Relaxed surfaces of CoPd5 (Cmmm)

Miller indices refer to the conventional cell with roughly a = 3.9 Å, b = 11.7 Å, c = 3.9 Å. A slab's termination, or an adsorbate's site, needn't be the most stable one. Unless it was free, the lattice is the bulk crystal's, which may come from another functional.

A (131) slab (4 Co and 20 Pd atoms, net moment 15.6 μB), relaxed in RPBE:
24
Lattice="5.5507 0 0 -1.4031 7.2269 0 0 0 21.1484" pbc="T T F"
Pd 4.131 3.957 7.14
Pd -0.016 1.578 7.158
Pd 1.387 3.974 7.155
Pd -0.018 6.472 7.196
Pd 2.764 6.459 7.193
Co 2.781 1.613 7.346
Pd 1.371 2.365 9.421
Pd 4.169 2.382 9.433
Co -1.399 7.218 9.398
Pd -0.01 4.854 9.469
Pd 2.764 4.852 9.471
Pd 1.379 7.21 9.462
Pd 1.392 0.774 11.679
Pd 4.169 0.776 11.677
Pd 2.765 3.246 11.716
Pd 0.012 3.263 11.728
Pd 4.151 5.645 11.687
Co 1.378 5.637 11.751
Co 4.152 4.015 13.802
Pd -0.005 1.654 13.993
Pd 2.802 1.672 14.009
Pd 1.399 4.051 13.991
Pd -0.002 6.383 13.952
Pd 2.766 6.396 13.956

A (131) slab with C added as an adsorbate (1 C, 8 Co and 40 Pd atoms, net moment 28.2 μB), relaxed in RPBE with the first 24 atoms held:
49
Lattice="4.1476 7.2269 0 -6.9538 7.2269 0 0 0 21.1484" pbc="T T F"
Pd -0.016 1.578 5.908
Pd -1.419 3.957 5.89
Pd 1.387 3.974 5.905
Pd -5.569 6.472 5.946
Pd -2.787 6.459 5.943
Pd -0.018 6.472 5.946
Pd 2.764 6.459 5.943
Pd -1.419 8.804 5.908
Pd -2.822 11.183 5.89
Pd -0.016 11.201 5.905
Co -4.173 8.84 6.096
Co 1.378 8.84 6.096
Co -1.399 7.218 8.148
Co -2.802 14.445 8.148
Pd -1.382 2.382 8.183
Pd -2.787 4.852 8.221
Pd -0.01 4.854 8.219
Pd 2.764 4.852 8.221
Pd -4.172 7.21 8.212
Pd 1.379 7.21 8.212
Pd -5.583 9.592 8.171
Pd -2.785 9.609 8.183
Pd -0.033 9.592 8.171
Pd -1.413 12.081 8.219
Pd -1.393 5.66 10.424
Pd -5.562 8.003 10.448
Pd -2.779 8.007 10.421
Pd 2.768 7.995 10.442
Pd -2.799 12.87 10.427
Pd -2.774 3.248 10.483
Pd -0.001 3.259 10.499
Co -4.163 5.636 10.488
Co 1.377 5.627 10.491
Pd 0 8.009 10.451
Pd -4.198 10.473 10.47
Pd -1.384 10.492 10.481
Co -1.414 4.19 12.609
Co -2.803 11.216 12.557
Pd -5.545 6.326 12.703
Pd 2.776 6.295 12.708
Pd -2.802 6.413 12.706
Pd 0.006 6.365 12.712
Pd -1.427 8.871 12.749
Pd -0.005 11.255 12.75
Pd 1.388 4.009 12.765
Pd -4.136 8.873 12.759
Pd 0.07 1.53 12.854
Pd 1.332 8.784 12.868
C -1.359 2.659 13.378

A (131) slab with C added as an adsorbate (1 C, 8 Co and 40 Pd atoms, net moment 27.8 μB), relaxed in RPBE with the first 24 atoms held:
49
Lattice="4.1476 7.2269 0 -6.9538 7.2269 0 0 0 21.1484" pbc="T T F"
Pd -0.016 1.578 5.908
Pd -1.419 3.957 5.89
Pd 1.387 3.974 5.905
Pd -5.569 6.472 5.946
Pd -2.787 6.459 5.943
Pd -0.018 6.472 5.946
Pd 2.764 6.459 5.943
Pd -1.419 8.804 5.908
Pd -2.822 11.183 5.89
Pd -0.016 11.201 5.905
Co -4.173 8.84 6.096
Co 1.378 8.84 6.096
Co -1.399 7.218 8.148
Co -2.802 14.445 8.148
Pd -1.382 2.382 8.183
Pd -2.787 4.852 8.221
Pd -0.01 4.854 8.219
Pd 2.764 4.852 8.221
Pd -4.172 7.21 8.212
Pd 1.379 7.21 8.212
Pd -5.583 9.592 8.171
Pd -2.785 9.609 8.183
Pd -0.033 9.592 8.171
Pd -1.413 12.081 8.219
Pd -1.416 5.668 10.417
Pd -2.784 8.013 10.418
Pd -0.006 7.997 10.423
Pd 2.776 8.003 10.435
Pd -2.793 12.873 10.429
Pd -2.815 3.242 10.455
Co -4.172 5.631 10.486
Co 1.403 5.671 10.462
Pd -5.546 8.001 10.454
Pd -4.194 10.493 10.498
Pd -1.396 10.482 10.475
Pd 0.013 3.276 10.573
C -0.152 3.288 12.578
Co -1.665 4.154 12.584
Co -2.74 11.21 12.566
Pd -5.537 6.321 12.709
Pd -2.816 6.425 12.715
Pd 0.003 6.358 12.681
Pd 2.787 6.357 12.7
Pd -1.391 8.844 12.743
Pd 1.392 8.864 12.747
Pd -4.097 8.865 12.764
Pd -0.065 11.23 12.787
Pd 0.042 1.436 12.94
Pd 1.546 4.055 12.995

A (131) slab with O added as an adsorbate (8 Co, 1 O and 40 Pd atoms, net moment 30.1 μB), relaxed in RPBE with the first 24 atoms held:
49
Lattice="4.1476 7.2269 0 -6.9538 7.2269 0 0 0 21.1484" pbc="T T F"
Pd -0.016 1.578 5.908
Pd -1.419 3.957 5.89
Pd 1.387 3.974 5.905
Pd -5.569 6.472 5.946
Pd -2.787 6.459 5.943
Pd -0.018 6.472 5.946
Pd 2.764 6.459 5.943
Pd -1.419 8.804 5.908
Pd -2.822 11.183 5.89
Pd -0.016 11.201 5.905
Co -4.173 8.84 6.096
Co 1.378 8.84 6.096
Co -1.399 7.218 8.148
Co -2.802 14.445 8.148
Pd -1.382 2.382 8.183
Pd -2.787 4.852 8.221
Pd -0.01 4.854 8.219
Pd 2.764 4.852 8.221
Pd -4.172 7.21 8.212
Pd 1.379 7.21 8.212
Pd -5.583 9.592 8.171
Pd -2.785 9.609 8.183
Pd -0.033 9.592 8.171
Pd -1.413 12.081 8.219
Pd -1.387 5.64 10.446
Pd -5.568 8.013 10.443
Pd -2.777 7.988 10.42
Pd 2.773 8.01 10.433
Pd -2.795 12.873 10.428
Pd -2.779 3.257 10.484
Pd 0.01 3.274 10.493
Co -4.172 5.629 10.499
Co 1.39 5.633 10.494
Pd 0.008 8.004 10.453
Pd -4.183 10.466 10.457
Pd -1.391 10.477 10.468
Co -2.792 11.228 12.549
Pd 1.472 4.045 12.734
Co -1.406 4.053 12.656
Pd -5.555 6.399 12.699
Pd -2.787 6.372 12.701
Pd 0.014 6.361 12.7
Pd 2.786 6.369 12.704
Pd -1.424 8.853 12.741
Pd -0.088 11.279 12.734
Pd 0.052 1.624 12.816
Pd 1.344 8.842 12.828
Pd -4.129 8.875 12.75
O -1.38 2.742 13.861

A (131) slab with O added as an adsorbate (8 Co, 1 O and 40 Pd atoms, net moment 30.2 μB), relaxed in RPBE with the first 24 atoms held:
49
Lattice="4.1476 7.2269 0 -6.9538 7.2269 0 0 0 21.1484" pbc="T T F"
Pd -0.016 1.578 5.908
Pd -1.419 3.957 5.89
Pd 1.387 3.974 5.905
Pd -5.569 6.472 5.946
Pd -2.787 6.459 5.943
Pd -0.018 6.472 5.946
Pd 2.764 6.459 5.943
Pd -1.419 8.804 5.908
Pd -2.822 11.183 5.89
Pd -0.016 11.201 5.905
Co -4.173 8.84 6.096
Co 1.378 8.84 6.096
Co -1.399 7.218 8.148
Co -2.802 14.445 8.148
Pd -1.382 2.382 8.183
Pd -2.787 4.852 8.221
Pd -0.01 4.854 8.219
Pd 2.764 4.852 8.221
Pd -4.172 7.21 8.212
Pd 1.379 7.21 8.212
Pd -5.583 9.592 8.171
Pd -2.785 9.609 8.183
Pd -0.033 9.592 8.171
Pd -1.413 12.081 8.219
Pd -1.399 5.636 10.442
Pd -5.566 8.011 10.442
Pd -2.783 7.999 10.416
Pd -0.013 8.001 10.414
Pd 2.772 8.004 10.433
Pd -2.794 12.875 10.423
Pd -2.779 3.248 10.483
Pd 0.005 3.273 10.493
Co -4.171 5.628 10.5
Co 1.385 5.639 10.48
Pd -4.203 10.488 10.483
Pd -1.393 10.489 10.48
Co -2.809 11.238 12.555
Co -1.461 4.063 12.667
Pd -5.554 6.375 12.698
Pd -2.79 6.392 12.702
Pd 0.019 6.413 12.674
Pd 2.79 6.375 12.694
Pd -4.113 8.868 12.746
Pd -1.406 8.877 12.737
Pd 1.365 8.856 12.743
Pd -0.021 11.27 12.749
Pd 0.019 1.578 12.824
Pd 1.46 4.046 12.835
O -0.304 3.386 13.833

A (331) slab (9 Co and 45 Pd atoms, net moment 35.5 μB), relaxed in r2SCAN:
54
Lattice="6.1058 0 0 -1.2214 12.217 0 0 0 23.6328" pbc="T T F"
Pd 4.435 1.59 7.22
Pd 1.814 5.679 7.219
Pd 1.121 11.9 7.226
Pd 3.684 7.83 7.304
Pd -0.678 9.869 7.258
Co -0.003 3.735 7.435
Pd 1.763 2.076 8.208
Pd 3.698 4.047 8.271
Pd 5.472 6.1 8.272
Pd 1.154 8.148 8.267
Pd 3.029 10.256 8.279
Co -1.205 12.207 8.348
Pd 3.693 0.385 9.516
Pd 5.492 2.391 9.535
Pd 1.211 4.443 9.53
Pd 3.096 6.441 9.517
Co 4.887 8.52 9.456
Pd 0.595 10.539 9.492
Pd 1.182 0.732 10.639
Co 4.888 4.802 10.619
Pd 0.581 6.834 10.635
Pd 3.08 2.777 10.668
Pd 2.504 8.868 10.65
Pd 4.265 10.902 10.656
Co 4.884 1.099 11.816
Pd 0.583 3.141 11.822
Pd 4.274 7.207 11.816
Pd -0.056 9.225 11.771
Pd 1.859 11.273 11.811
Pd 2.498 5.19 11.862
Pd 2.481 1.466 12.993
Pd 4.282 3.512 12.977
Pd -0.063 5.546 12.983
Pd 1.861 7.581 12.998
Co 3.659 9.612 13.014
Pd -0.639 11.637 12.965
Pd -0.03 1.813 14.116
Pd 1.846 3.876 14.141
Pd -0.655 7.974 14.116
Pd 1.23 9.972 14.103
Pd 3.055 12.024 14.097
Co 3.66 5.895 14.177
Co 3.647 2.207 15.285
Pd 1.9 0.122 15.425
Pd 5.518 4.159 15.354
Pd 1.287 6.267 15.366
Pd 3.075 8.315 15.361
Pd 4.849 10.368 15.361
Co 2.444 10.68 16.198
Pd 4.863 6.584 16.329
Pd 5.333 0.607 16.412
Pd 1.32 2.514 16.406
Pd 3.119 4.546 16.374
Pd 0.628 8.736 16.414

A (132) slab (7 Co and 35 Pd atoms, net moment 27.1 μB), relaxed in r2SCAN with the first 18 atoms held:
42
Lattice="7.237 0 0 -3.0905 7.587 0 0 0 24.6014" pbc="T T F"
Pd 4.103 1.713 10.349
Co 3.116 4.218 10.328
Pd 2.129 6.724 10.306
Pd -0.481 1.258 11.108
Pd 5.683 3.81 11.13
Pd -2.563 6.327 11.119
Co 2.085 0.849 11.91
Pd 1.098 3.355 11.889
Pd -0.018 5.931 11.932
Pd 4.652 0.441 12.713
Pd 3.643 2.959 12.702
Pd 2.635 5.476 12.691
Pd 6.189 2.562 13.515
Co -2.036 5.068 13.493
Pd -3.023 7.573 13.471
Pd 1.604 2.107 14.274
Pd 0.531 4.66 14.296
Pd -0.478 7.177 14.285
Pd 0.055 5.806 7.226
Pd 1.907 0.854 7.259
Co 1.083 3.402 7.414
Pd 4.672 0.404 7.954
Pd 3.602 2.952 7.983
Pd 2.629 5.459 7.977
Pd -0.978 2.492 8.601
Pd 5.133 5.068 8.718
Co 4.119 7.586 8.757
Pd 1.551 2.092 9.578
Pd 0.526 4.632 9.582
Pd -0.542 7.176 9.561
Pd 3.212 4.225 15.03
Pd 2.122 6.795 15.036
Co 4.165 1.699 15.106
Pd -0.494 1.298 15.92
Pd -1.482 3.861 15.926
Pd -2.493 6.326 15.933
Co 0.08 5.928 16.529
Pd 2.102 0.849 16.646
Pd 1.049 3.399 16.67
Pd 4.605 0.399 17.332
Pd 3.655 2.936 17.323
Pd 2.531 5.492 17.36

A (261) slab (8 Co and 40 Pd atoms, net moment 31.4 μB), relaxed in r2SCAN with the first 18 atoms held:
48
Lattice="8.1923 0 0 -2.7311 8.2357 0 0 0 23.9946" pbc="T T F"
Pd 1.346 2.279 10.378
Pd 4.115 2.292 10.414
Pd 6.827 2.285 10.396
Pd -0.038 4.558 11.004
Co 5.461 4.571 11.04
Pd 2.768 4.583 11.076
Pd -1.385 6.85 11.666
Pd 1.384 6.862 11.702
Pd 4.096 6.856 11.684
Pd -0.038 0.893 12.293
Co 5.461 0.905 12.328
Pd 2.768 0.918 12.364
Pd 1.384 3.197 12.99
Pd 4.096 3.191 12.972
Pd 6.807 3.184 12.954
Co 2.73 5.476 13.616
Pd 5.423 5.464 13.581
Pd 0.037 5.489 13.652
Pd 2.678 7.36 7.229
Pd 5.507 7.378 7.316
Co 0.02 7.434 7.433
Pd 1.347 1.402 7.82
Pd 4.082 1.388 7.819
Pd 6.862 1.413 7.845
Pd 2.696 3.654 8.416
Pd 5.492 3.673 8.48
Co 0.004 3.623 8.566
Pd -1.338 5.887 9.037
Pd 1.345 5.879 9.018
Pd 4.116 5.905 9.102
Co 0.011 0 9.718
Pd -0.038 8.219 9.781
Pd 2.766 8.23 9.791
Pd 1.38 7.788 14.229
Pd 4.071 7.768 14.211
Pd -1.363 7.796 14.25
Co 2.73 1.814 14.936
Pd 5.444 1.846 14.905
Pd 0.013 1.868 14.961
Pd 4.059 4.094 15.533
Pd -1.345 4.141 15.583
Pd 1.393 4.094 15.558
Pd 2.683 6.345 16.128
Co -0.023 6.431 16.058
Pd 5.498 6.358 16.2
Pd 1.415 0.4 16.747
Pd 4.047 0.399 16.728
Pd 6.823 0.376 16.754

A (152) slab (8 Co and 40 Pd atoms, net moment 31.3 μB), relaxed in r2SCAN with the first 18 atoms held:
48
Lattice="7.237 0 0 0.0244 8.6461 0 0 0 25.1439" pbc="T T F"
Pd 4.648 4.31 10.612
Pd 2.103 3.444 10.876
Pd 6.688 2.579 11.059
Co 4.121 1.714 11.307
Pd 1.554 0.848 11.554
Pd 6.163 8.629 11.738
Pd 3.618 7.763 12.001
Pd 1.072 6.898 12.265
Pd 5.657 6.032 12.448
Co 3.09 5.167 12.696
Pd 0.524 4.301 12.943
Pd 5.108 3.436 13.127
Pd 2.563 2.57 13.39
Pd 0.018 1.705 13.654
Pd 4.602 0.839 13.837
Co 2.06 8.62 14.085
Pd 6.73 7.754 14.332
Pd 4.078 6.889 14.516
Co 7.212 8.493 7.429
Pd 4.696 7.742 7.495
Pd 2.037 6.964 7.631
Pd 6.707 6.009 7.85
Pd 4.181 5.163 8.092
Pd 1.529 4.314 8.292
Co 6.218 3.478 8.652
Pd 0.992 1.739 8.844
Pd 3.622 2.6 8.759
Pd 5.668 0.948 9.158
Pd 3.109 0.051 9.467
Pd 0.51 7.782 9.742
Co 5.173 6.922 9.871
Pd 2.629 6.05 10.177
Pd 7.211 5.181 10.376
Pd 1.547 6.023 14.754
Pd 6.205 5.139 15.005
Pd 3.568 4.279 15.201
Co 1.013 3.421 15.487
Pd 5.709 2.521 15.746
Pd 3.069 1.644 15.918
Pd 0.505 0.77 16.205
Pd 5.205 8.58 16.451
Pd 2.547 7.748 16.621
Co 7.206 6.846 16.727
Pd 4.659 6.051 17.085
Pd 2.002 5.206 17.281
Pd 6.714 4.349 17.502
Pd 4.122 3.478 17.717
Pd 1.513 2.641 17.836

A (241) slab (7 Co and 35 Pd atoms, net moment 27.8 μB), relaxed in r2SCAN with the first 16 atoms held:
42
Lattice="7.237 0 0 3.1404 8.0885 0 0 0 24.4393" pbc="T T F"
Pd 1.536 3.114 10.343
Pd 4.188 3.95 10.632
Pd 6.734 4.827 10.852
Pd 9.279 5.705 11.072
Pd 4.695 6.541 11.36
Co 7.261 7.411 11.594
Pd 6.688 0.191 11.828
Pd 2.103 1.028 12.116
Pd 4.648 1.905 12.336
Pd 7.194 2.783 12.557
Pd 2.609 3.619 12.845
Co 5.176 4.488 13.079
Pd 7.742 5.358 13.312
Pd 3.158 6.194 13.601
Pd 5.703 7.072 13.821
Pd 8.249 7.949 14.041
Co 7.265 0.158 7.442
Pd 2.517 0.871 7.451
Pd 5.2 1.709 7.712
Pd 7.741 2.643 7.896
Pd 3.074 3.478 8.122
Pd 5.719 4.289 8.385
Co 8.285 5.137 8.728
Pd 3.609 6.031 8.745
Pd 6.247 6.849 9.072
Pd 8.773 7.667 9.296
Pd 1 0.529 9.671
Pd 3.653 1.338 9.9
Co 6.196 2.243 10.064
Pd 0.523 0.727 14.304
Co 3.092 1.567 14.599
Pd 5.651 2.477 14.75
Pd 8.352 3.304 15.101
Pd 3.658 4.213 15.36
Pd 6.179 5.037 15.583
Pd 8.823 5.893 15.829
Co 4.142 6.78 15.936
Pd 6.705 7.584 16.279
Pd 6.228 0.319 16.529
Pd 1.56 1.162 16.734
Pd 4.096 2.049 16.9
Pd 6.695 2.893 17.173

A (171) slab (8 Co and 40 Pd atoms, net moment 30.7 μB), relaxed in r2SCAN:
48
Lattice="5.478 0 0 -1.4259 11.2004 0 0 0 26.0378" pbc="T T F"
Pd 4.1 0.239 7.248
Pd 1.355 0.246 7.258
Pd -0.023 2.355 8.097
Co 2.734 2.295 8.244
Pd -0.053 9.052 8.59
Pd 2.681 9.056 8.599
Pd 1.362 4.473 8.997
Pd 4.069 4.465 8.979
Co 4.049 11.168 9.446
Pd 1.307 11.188 9.526
Pd -0.027 6.693 9.908
Pd 2.711 6.681 9.887
Pd 1.349 2.143 10.442
Pd 4.114 2.151 10.458
Co 1.325 8.828 10.848
Pd 4.06 8.809 10.89
Pd -0.019 4.369 11.413
Pd 2.725 4.374 11.414
Pd -0.058 11.002 11.82
Pd 2.697 10.99 11.797
Pd 1.356 6.508 12.281
Co 4.089 6.508 12.281
Pd 2.742 2.016 12.833
Pd -0.008 2.03 12.866
Pd -0.024 8.65 13.172
Pd 2.703 8.664 13.205
Co 1.357 4.172 13.757
Pd 4.089 4.171 13.757
Pd 1.323 10.89 14.241
Pd 4.077 10.878 14.218
Pd -0.013 6.311 14.625
Pd 2.721 6.305 14.624
Pd 1.385 1.871 15.148
Co 4.121 1.852 15.19
Pd 1.331 8.529 15.579
Pd 4.096 8.537 15.596
Pd -0.005 3.987 16.129
Pd 2.735 3.999 16.151
Pd 2.713 10.692 16.512
Co -0.029 10.712 16.592
Pd 4.084 6.207 17.04
Pd 1.377 6.215 17.059
Pd 0.02 1.627 17.448
Pd 2.765 1.624 17.439
Co 2.711 8.385 17.794
Pd -0.009 8.325 17.94
Pd 1.345 10.441 18.79
Pd 4.091 10.433 18.78
